Relaxed structures: I41/amd Sn(110) on I4/mmm MoSi2(001)

4 cells of Sn(110) on 5 of MoSi2(001), with [001] along [100]; the film is strained by +0.4% and −3.1% in the plane and +1.4% along its normal. The learned potential PET-MAD placed the film on the substrate, for up to three pairs of terminations. DFT then relaxed up to 6 Å on each side of the interface, with the rest of the substrate held and the rest of the film rigid, and the same atoms of each slab alone.

The interface (Mo15Si30Sn24), relaxed in r2SCAN+rVV10:
69
Lattice="3.1979 0 0 0 15.9895 0 0 0 35.84" pbc="T T F"
Si 1.601 1.596 6.545
Si 1.601 4.794 6.545
Si 1.601 7.992 6.545
Si 1.601 11.19 6.545
Si 1.601 14.388 6.545
Mo 0 3.196 7.785
Mo 0 6.394 7.785
Mo 0 9.592 7.785
Mo 0 12.79 7.785
Mo 0 15.988 7.785
Si 1.599 1.598 9.041
Si 1.599 4.795 9.041
Si 1.599 7.993 9.041
Si 1.599 11.191 9.041
Si 1.599 14.389 9.041
Si 0 0 10.345
Si 0 3.198 10.345
Si 0 6.396 10.345
Si 0 9.594 10.345
Si 0 12.792 10.345
Mo 1.599 1.599 11.616
Mo 1.599 4.797 11.616
Mo 1.599 7.995 11.616
Mo 1.599 11.193 11.616
Mo 1.599 14.391 11.616
Si 0.001 0.004 12.91
Si 3.197 3.199 12.93
Si 0 6.398 12.94
Si 0.001 9.592 12.93
Si 0.002 12.79 12.905
Si 1.599 1.587 14.232
Si 1.603 11.205 14.224
Si 1.603 14.393 14.19
Si 1.599 4.804 14.259
Si 1.602 7.997 14.259
Mo 0.005 6.399 15.522
Mo 0.012 12.821 15.454
Mo 0.001 15.96 15.467
Mo 3.194 3.168 15.562
Mo 3.196 9.634 15.559
Si 1.606 14.37 16.742
Si 1.59 1.462 16.765
Si 1.601 4.722 16.785
Si 1.601 8.087 16.777
Si 1.606 11.352 16.759
Sn 0.004 2.719 18.641
Sn 3.143 10.228 18.691
Sn 1.509 6.425 18.807
Sn 1.609 14.471 19.323
Sn 2.763 0.66 20.931
Sn 0.263 12.366 20.93
Sn 0.504 4.51 21.047
Sn 2.164 8.503 21.004
Sn 1.558 2.552 23.044
Sn 1.606 10.545 23.047
Sn 0.013 14.538 23.009
Sn 3.094 6.573 23.082
Sn 0.635 0.596 25.138
Sn 2.234 4.593 25.138
Sn 0.635 8.591 25.138
Sn 2.234 12.588 25.138
Sn 3.032 2.595 27.28
Sn 1.433 6.592 27.28
Sn 3.032 10.589 27.28
Sn 1.433 14.587 27.28
Sn 2.241 0.592 29.316
Sn 0.642 4.589 29.316
Sn 2.241 8.587 29.316
Sn 0.642 12.584 29.316

The strained slab of I41/amd Sn(110) alone (Sn24), relaxed in r2SCAN+rVV10:
24
Lattice="3.1979 0 0 0 15.9895 0 0 0 24" pbc="T T F"
Sn 0.352 2.292 6.81
Sn 1.972 6.287 6.808
Sn 0.365 10.284 6.809
Sn 1.948 14.284 6.81
Sn 2.059 0.474 8.79
Sn 0.476 4.469 8.787
Sn 2.063 8.468 8.788
Sn 0.45 12.468 8.788
Sn 1.83 2.536 10.947
Sn 0.245 6.531 10.947
Sn 1.851 10.528 10.947
Sn 0.243 14.525 10.947
Sn 0.53 0.693 13.014
Sn 2.129 4.69 13.014
Sn 0.53 8.688 13.014
Sn 2.129 12.685 13.014
Sn 2.927 2.692 15.156
Sn 1.328 6.689 15.156
Sn 2.927 10.686 15.156
Sn 1.328 14.684 15.156
Sn 2.137 0.689 17.192
Sn 0.538 4.686 17.192
Sn 2.137 8.684 17.192
Sn 0.538 12.681 17.192
